Relaxed surfaces of TaNi12In6Te12 (P21)

Miller indices refer to the conventional cell with roughly a = 7.9 Å, b = 16.1 Å, c = 11.8 Å, beta = 120.0°. A slab's termination, or an adsorbate's site, needn't be the most stable one. Unless it was free, the lattice is the bulk crystal's, which may come from another functional.

A (010) slab (12 In, 24 Ni, 2 Ta and 24 Te atoms), relaxed in r2SCAN+rVV10 with the first 25 atoms held:
62
Lattice="7.8924 0 0 1.9969 10.2958 0 0 0 28.066" pbc="T T F"
Ni 5.913 3.315 11.146
Ni 0.019 0.053 11.199
Ni 5.927 10.245 11.242
Ni 1.991 3.478 11.354
Ni 3.923 6.842 11.424
Ni 7.958 6.824 11.351
Te 5.887 1.067 12.327
Te 2.009 1.162 12.348
Te 5.957 7.99 12.396
Te 7.682 4.301 12.548
Te 4.163 4.368 12.526
Te 2.041 8.347 12.574
Ta 1.953 5.742 12.707
Te 3.941 2.298 15.359
Te 7.895 2.3 15.393
Te 2 5.725 15.448
Te 5.926 5.739 15.384
Te 3.977 9.176 15.392
Te 7.908 9.182 15.365
Ni 3.951 0.035 16.46
Ni 7.885 0.028 16.488
Ni 1.993 3.425 16.52
Ni 5.9 3.447 16.466
Ni 3.985 6.894 16.511
Ni 7.89 6.891 16.464
Te 1.973 1.104 7.498
Te 5.924 1.129 7.521
Te 3.968 4.567 7.48
Te 7.895 4.585 7.49
Te 1.985 7.967 7.507
Te 5.952 7.989 7.464
Ni 1.984 3.414 8.506
Ni 3.989 6.846 8.542
Ni 5.945 10.26 8.55
Ni 5.928 3.432 8.585
Ni 7.887 6.851 8.612
Ni 1.999 10.243 8.575
In 2.012 5.702 9.808
In 3.891 2.245 9.884
In 7.963 2.288 9.874
In 3.985 9.075 9.911
In 7.908 9.111 9.925
In 5.916 5.732 9.972
In 7.836 4.6 17.614
In 1.956 1.081 17.733
In 5.931 1.241 17.841
In 1.989 8.031 17.842
In 5.961 8.041 17.853
In 3.963 4.604 17.981
Ni 7.892 0.025 19.14
Ni 3.927 0.121 19.125
Ni 1.913 3.26 19.128
Ni 7.948 6.907 19.249
Ni 3.968 6.956 19.191
Ni 6.025 3.489 19.329
Te 7.865 9.247 20.187
Te 4.011 9.273 20.225
Te 3.958 2.351 20.282
Ta 8.217 4.653 20.288
Te 5.83 5.836 20.561
Te 7.862 2.048 20.651
Te 2.115 6.485 20.941

A (010) slab (12 In, 24 Ni, 2 Ta and 24 Te atoms), relaxed in r2SCAN+rVV10 with the first 27 atoms held:
62
Lattice="7.8924 0 0 1.9969 10.2958 0 0 0 30.8079" pbc="T T F"
Te 5.887 1.067 12.327
Te 2.009 1.162 12.348
Te 5.957 7.99 12.396
Te 7.682 4.301 12.548
Te 4.163 4.368 12.526
Te 2.041 8.347 12.574
Ta 1.953 5.742 12.707
Te 3.941 2.298 15.359
Te 7.895 2.3 15.393
Te 2 5.725 15.448
Te 5.926 5.739 15.384
Te 3.977 9.176 15.392
Te 7.908 9.182 15.365
Ni 3.951 0.035 16.46
Ni 7.885 0.028 16.488
Ni 1.993 3.425 16.52
Ni 5.9 3.447 16.466
Ni 3.985 6.894 16.511
Ni 7.89 6.891 16.464
In 7.856 4.577 17.735
In 1.976 1.177 17.834
In 5.912 1.212 17.827
In 1.93 8.021 17.811
In 5.995 8.06 17.808
In 3.984 4.564 17.899
Ni 3.976 6.981 19.056
Ni 9.87 10.243 19.108
Te 3.94 4.544 7.397
Te 1.96 1.132 7.473
Te 5.924 1.153 7.489
Te 1.967 7.933 7.542
Te 5.965 7.947 7.48
Ni 5.928 10.244 8.502
Ni 3.99 6.797 8.582
Ni 2.007 10.239 8.57
Ni 2.195 3.323 8.662
Ni 5.683 3.333 8.691
Ni 7.886 7.073 8.783
In 7.94 2.355 9.783
In 1.945 5.661 9.79
In 5.978 5.69 9.946
In 3.991 9.064 9.922
In 3.899 2.101 10.025
In 7.903 9.278 9.985
Ni 0.041 0.105 11.219
Ni 5.927 3.316 11.153
Ni 1.971 3.466 11.353
Ni 3.93 6.802 11.404
Ni 7.968 6.858 11.371
Ni 5.904 10.212 11.357
Ni 3.97 0.048 19.185
Ni 1.902 3.501 19.237
Ni 7.905 6.779 19.221
Ni 5.995 3.482 19.318
Te 3.943 2.318 20.229
Te 7.899 9.122 20.219
Te 3.988 9.213 20.205
Te 7.899 2.119 20.35
Te 2.116 5.842 20.337
Te 5.811 5.839 20.349
Ta 7.915 4.576 21.271
Te 7.93 4.596 23.777

A (010) slab (12 In, 24 Ni, 2 Ta and 24 Te atoms), relaxed in RPBE with the first 26 atoms held:
62
Lattice="8.0728 0 0 2.0353 10.5249 0 0 0 28.7519" pbc="T T F"
Ni 6.053 3.402 11.227
Ni 0.026 0.04 11.306
Ni 6.057 10.479 11.369
Ni 2.033 3.564 11.514
Ni 8.154 6.951 11.525
Ni 4.001 6.976 11.596
Te 6.038 1.103 12.398
Te 2.049 1.177 12.446
Te 6.089 8.176 12.498
Te 7.861 4.43 12.691
Te 4.253 4.483 12.652
Te 2.066 8.482 12.689
Ta 2.005 5.846 12.971
Te 4.031 2.357 15.818
Te 8.069 2.37 15.843
Te 2.038 5.853 15.781
Te 6.057 5.866 15.825
Te 8.086 9.393 15.829
Te 4.049 9.383 15.861
Ni 4.039 0.037 16.894
Ni 8.062 0.048 16.927
Ni 2.023 3.524 16.935
Ni 6.042 3.54 16.895
Ni 4.057 7.035 16.936
Ni 8.074 7.029 16.869
In 8.038 4.686 18.267
Te 2.019 1.124 7.518
Te 6.066 1.15 7.547
Te 4.057 4.659 7.5
Te 8.077 4.681 7.509
Te 2.028 8.139 7.525
Te 6.083 8.162 7.488
Ni 2.028 3.493 8.503
Ni 4.067 6.986 8.531
Ni 6.067 3.507 8.594
Ni 8.078 6.996 8.607
Ni 2.04 10.464 8.585
Ni 6.078 10.485 8.55
In 3.968 2.299 9.949
In 8.157 2.339 9.946
In 2.055 5.829 9.917
In 6.054 5.881 10.04
In 4.079 9.251 9.982
In 8.079 9.288 9.999
In 2.007 1.135 18.226
In 6.058 1.297 18.349
In 2.012 8.196 18.341
In 6.107 8.199 18.337
In 4.04 4.69 18.49
Ni 8.07 0.037 19.691
Ni 4.013 0.118 19.679
Ni 1.926 3.331 19.743
Ni 4.06 7.103 19.726
Ni 8.117 7.057 19.857
Ni 6.149 3.565 19.977
Te 4.085 9.468 20.739
Te 8.04 9.464 20.726
Te 4.034 2.385 20.842
Ta 8.385 4.772 20.973
Te 5.957 5.967 21.149
Te 8.049 2.107 21.241
Te 2.16 6.621 21.528

A (010) slab (12 In, 24 Ni, 2 Ta and 24 Te atoms), relaxed in RPBE with the first 43 atoms held:
62
Lattice="8.0728 0 0 2.0353 10.5249 0 0 0 28.7519" pbc="T T F"
Te 6.083 8.162 6.238
Te 2.019 1.124 6.268
Te 6.066 1.15 6.297
Te 4.057 4.659 6.25
Te 8.077 4.681 6.259
Te 2.028 8.139 6.275
Ni 2.028 3.493 7.253
Ni 6.067 3.507 7.344
Ni 4.067 6.986 7.281
Ni 2.04 10.464 7.335
Ni 6.078 10.485 7.3
Ni 8.078 6.996 7.357
In 3.968 2.299 8.699
In 8.157 2.339 8.696
In 2.055 5.829 8.667
In 4.079 9.251 8.732
In 8.079 9.288 8.749
In 6.054 5.881 8.79
Ni 6.053 3.402 9.977
Ni 0.026 0.04 10.056
Ni 6.057 10.479 10.119
Ni 2.033 3.564 10.264
Ni 4.001 6.976 10.346
Ni 8.154 6.951 10.275
Te 6.038 1.103 11.148
Te 2.049 1.177 11.196
Te 6.089 8.176 11.248
Te 7.861 4.43 11.441
Te 4.253 4.483 11.402
Te 2.066 8.482 11.439
Ta 2.005 5.846 11.721
Te 2.038 5.853 14.531
Te 4.031 2.357 14.568
Te 8.069 2.37 14.593
Te 6.057 5.866 14.575
Te 4.049 9.383 14.611
Te 8.086 9.393 14.579
Ni 4.039 0.037 15.644
Ni 6.042 3.54 15.645
Ni 8.074 7.029 15.619
Ni 8.062 0.048 15.677
Ni 2.023 3.524 15.685
Ni 4.057 7.035 15.686
In 8.016 4.715 16.855
In 2.008 1.116 16.965
In 6.053 1.282 17.085
In 2.021 8.207 17.075
In 6.089 8.213 17.08
In 4.036 4.71 17.218
Ni 8.069 0.039 18.435
Ni 4.007 0.124 18.441
Ni 1.935 3.336 18.412
Ni 4.047 7.111 18.477
Ni 8.115 7.077 18.54
Ni 6.158 3.577 18.64
Te 4.077 9.473 19.499
Te 8.041 9.467 19.466
Te 4.038 2.413 19.556
Ta 8.388 4.782 19.583
Te 5.964 5.967 19.855
Te 8.053 2.134 19.952
Te 2.136 6.628 20.258

A (010) slab with C added as an adsorbate (1 C, 12 In, 24 Ni, 2 Ta and 24 Te atoms), relaxed in RPBE with the first 44 atoms held:
63
Lattice="8.0728 0 0 2.0353 10.5249 0 0 0 28.7519" pbc="T T F"
Te 2.16 6.621 5.974
Te 8.049 2.107 6.261
Te 5.957 5.967 6.353
Ta 8.385 4.772 6.528
Te 4.034 2.385 6.66
Te 4.085 9.468 6.763
Te 8.04 9.464 6.776
Ni 6.149 3.565 7.525
Ni 8.117 7.057 7.645
Ni 8.07 0.037 7.811
Ni 4.013 0.118 7.823
Ni 1.926 3.331 7.758
Ni 4.06 7.103 7.776
In 4.04 4.69 9.012
In 6.058 1.297 9.153
In 8.038 4.686 9.235
In 2.012 8.196 9.161
In 6.107 8.199 9.165
In 2.007 1.135 9.275
Ni 4.039 0.037 10.608
Ni 8.062 0.048 10.575
Ni 2.023 3.524 10.567
Ni 6.042 3.54 10.607
Ni 4.057 7.035 10.566
Ni 8.074 7.029 10.633
Te 4.049 9.383 11.64
Te 4.031 2.357 11.684
Te 8.069 2.37 11.659
Te 2.038 5.853 11.721
Te 6.057 5.866 11.677
Te 8.086 9.393 11.673
Ta 2.005 5.846 14.531
Te 7.861 4.43 14.811
Te 4.253 4.483 14.85
Te 2.066 8.482 14.813
Te 6.089 8.176 15.004
Te 6.038 1.103 15.104
Te 2.049 1.177 15.056
Ni 4.001 6.976 15.906
Ni 2.033 3.564 15.988
Ni 8.154 6.951 15.977
Ni 6.057 10.479 16.133
Ni 0.026 0.04 16.196
Ni 6.053 3.402 16.275
In 8.182 2.309 17.539
In 6.078 5.855 17.466
In 1.98 5.955 17.524
In 8.065 9.296 17.508
In 4.038 2.327 17.593
In 4.081 9.169 17.572
Ni 6.254 3.509 18.946
Ni 8.06 7.007 18.926
Ni 2.058 10.417 18.916
Ni 2.099 3.597 19.021
Ni 6.045 10.51 18.95
C 3.265 4.954 19.245
Ni 4.03 6.641 19.214
Te 6.089 1.103 19.941
Te 1.999 1.161 19.969
Te 2.018 8.124 20.033
Te 6.035 8.158 19.995
Te 8.176 4.747 20.127
Te 4.757 4.584 20.707

A (010) slab with C added as an adsorbate (1 C, 12 In, 24 Ni, 2 Ta and 24 Te atoms), relaxed in RPBE with the first 44 atoms held:
63
Lattice="8.0728 0 0 2.0353 10.5249 0 0 0 28.7519" pbc="T T F"
Te 2.16 6.621 5.974
Te 8.049 2.107 6.261
Te 5.957 5.967 6.353
Ta 8.385 4.772 6.528
Te 4.034 2.385 6.66
Te 4.085 9.468 6.763
Te 8.04 9.464 6.776
Ni 6.149 3.565 7.525
Ni 8.117 7.057 7.645
Ni 8.07 0.037 7.811
Ni 4.013 0.118 7.823
Ni 1.926 3.331 7.758
Ni 4.06 7.103 7.776
In 4.04 4.69 9.012
In 6.058 1.297 9.153
In 8.038 4.686 9.235
In 2.012 8.196 9.161
In 6.107 8.199 9.165
In 2.007 1.135 9.275
Ni 4.039 0.037 10.608
Ni 8.062 0.048 10.575
Ni 2.023 3.524 10.567
Ni 6.042 3.54 10.607
Ni 4.057 7.035 10.566
Ni 8.074 7.029 10.633
Te 4.049 9.383 11.64
Te 4.031 2.357 11.684
Te 8.069 2.37 11.659
Te 2.038 5.853 11.721
Te 6.057 5.866 11.677
Te 8.086 9.393 11.673
Ta 2.005 5.846 14.531
Te 7.861 4.43 14.811
Te 4.253 4.483 14.85
Te 2.066 8.482 14.813
Te 6.089 8.176 15.004
Te 6.038 1.103 15.104
Te 2.049 1.177 15.056
Ni 4.001 6.976 15.906
Ni 2.033 3.564 15.988
Ni 8.154 6.951 15.977
Ni 6.057 10.479 16.133
Ni 0.026 0.04 16.196
Ni 6.053 3.402 16.275
In 8.251 2.451 17.48
In 6.069 5.782 17.539
In 4.008 2.252 17.591
In 2.085 5.706 17.6
In 7.547 8.987 17.555
In 4.335 9.376 17.686
Ni 1.976 8.524 17.802
C 9.605 10.344 17.953
Ni 6.199 3.323 18.935
Ni 2.084 3.456 19.037
Ni 8.154 6.873 19.031
Ni 4.055 6.988 18.979
Ni 6.188 10.483 19.194
Te 6.485 0.841 19.654
Te 4.169 4.601 19.954
Te 2.185 1.174 20.121
Te 8.118 4.584 20.108
Te 2.063 7.907 20.244
Te 6.114 8.05 20.174

A (010) slab with C added as an adsorbate (1 C, 12 In, 24 Ni, 2 Ta and 24 Te atoms), relaxed in RPBE with the first 43 atoms held:
63
Lattice="8.0728 0 0 2.0353 10.5249 0 0 0 28.7519" pbc="T T F"
Te 6.083 8.162 6.238
Te 2.019 1.124 6.268
Te 6.066 1.15 6.297
Te 4.057 4.659 6.25
Te 8.077 4.681 6.259
Te 2.028 8.139 6.275
Ni 2.028 3.493 7.253
Ni 6.067 3.507 7.344
Ni 4.067 6.986 7.281
Ni 2.04 10.464 7.335
Ni 6.078 10.485 7.3
Ni 8.078 6.996 7.357
In 3.968 2.299 8.699
In 8.157 2.339 8.696
In 2.055 5.829 8.667
In 4.079 9.251 8.732
In 8.079 9.288 8.749
In 6.054 5.881 8.79
Ni 6.053 3.402 9.977
Ni 0.026 0.04 10.056
Ni 6.057 10.479 10.119
Ni 2.033 3.564 10.264
Ni 4.001 6.976 10.346
Ni 8.154 6.951 10.275
Te 6.038 1.103 11.148
Te 2.049 1.177 11.196
Te 6.089 8.176 11.248
Te 7.861 4.43 11.441
Te 4.253 4.483 11.402
Te 2.066 8.482 11.439
Ta 2.005 5.846 11.721
Te 2.038 5.853 14.531
Te 4.031 2.357 14.568
Te 8.069 2.37 14.593
Te 6.057 5.866 14.575
Te 4.049 9.383 14.611
Te 8.086 9.393 14.579
Ni 4.039 0.037 15.644
Ni 6.042 3.54 15.645
Ni 8.074 7.029 15.619
Ni 8.062 0.048 15.677
Ni 2.023 3.524 15.685
Ni 4.057 7.035 15.686
In 7.866 4.72 17
In 1.907 0.902 17.139
In 6.127 1.164 17.117
In 2.001 8.314 17.056
In 6.211 8.259 17.138
Ni 3.825 2.73 17.318
Ni 2.315 5.609 17.325
C 2.021 3.626 17.506
In 4.851 5.289 17.609
Ni 4.009 0.082 18.583
Ni 8.408 6.862 18.605
Ni 10.025 10.464 18.601
Ni 6.269 3.386 18.772
Ta 1.535 3.912 19.408
Te 7.993 9.214 19.605
Te 2.652 6.374 19.815
Te 4.02 9.757 19.845
Te 4.007 2.419 19.877
Te 7.872 1.883 20.24
Te 7.149 5.306 20.236

A (010) slab (12 In, 24 Ni, 2 Ta and 24 Te atoms), relaxed in RPBE with the first 44 atoms held:
62
Lattice="8.0728 0 0 2.0353 10.5249 0 0 0 28.7519" pbc="T T F"
Te 2.16 6.621 5.974
Te 8.049 2.107 6.261
Te 5.957 5.967 6.353
Ta 8.385 4.772 6.528
Te 4.034 2.385 6.66
Te 4.085 9.468 6.763
Te 8.04 9.464 6.776
Ni 6.149 3.565 7.525
Ni 8.117 7.057 7.645
Ni 8.07 0.037 7.811
Ni 4.013 0.118 7.823
Ni 1.926 3.331 7.758
Ni 4.06 7.103 7.776
In 4.04 4.69 9.012
In 6.058 1.297 9.153
In 8.038 4.686 9.235
In 2.012 8.196 9.161
In 6.107 8.199 9.165
In 2.007 1.135 9.275
Ni 4.039 0.037 10.608
Ni 8.062 0.048 10.575
Ni 2.023 3.524 10.567
Ni 6.042 3.54 10.607
Ni 4.057 7.035 10.566
Ni 8.074 7.029 10.633
Te 4.049 9.383 11.64
Te 4.031 2.357 11.684
Te 8.069 2.37 11.659
Te 2.038 5.853 11.721
Te 6.057 5.866 11.677
Te 8.086 9.393 11.673
Ta 2.005 5.846 14.531
Te 7.861 4.43 14.811
Te 4.253 4.483 14.85
Te 2.066 8.482 14.813
Te 6.089 8.176 15.004
Te 6.038 1.103 15.104
Te 2.049 1.177 15.056
Ni 4.001 6.976 15.906
Ni 2.033 3.564 15.988
Ni 8.154 6.951 15.977
Ni 6.057 10.479 16.133
Ni 0.026 0.04 16.196
Ni 6.053 3.402 16.275
In 6.055 5.881 17.46
In 4.081 9.253 17.522
In 8.079 9.292 17.502
In 3.968 2.295 17.552
In 8.158 2.338 17.556
In 2.056 5.827 17.584
Ni 6.067 3.508 18.911
Ni 8.081 6.998 18.895
Ni 2.042 10.461 18.922
Ni 2.029 3.49 19.003
Ni 4.068 6.984 18.974
Ni 6.081 10.487 18.958
Te 2.02 1.121 19.987
Te 6.068 1.151 19.956
Te 4.057 4.66 20.002
Te 8.08 4.684 19.988
Te 2.031 8.137 19.981
Te 6.085 8.161 20.015
